Relaxed structures: bilayer TaCoTe4

The layers stand free in vacuum.

One layer alone (2 Co, 2 Ta and 8 Te atoms), relaxed in r2SCAN+rVV10:
12
Lattice="3.6779 0 0 0 12.4171 0 0 0 25.92" pbc="T T F"
Te 0 4.025 14.395
Te 0 9.814 14.507
Te 1.839 0.723 14.725
Te 1.839 6.916 15.058
Co 1.839 9.199 16.25
Ta 1.839 3.19 16.265
Co 0 5.72 16.35
Ta 0 11.731 16.334
Te 0 8.003 17.542
Te 0 1.781 17.873
Te 1.839 5.106 18.092
Te 1.839 10.895 18.203
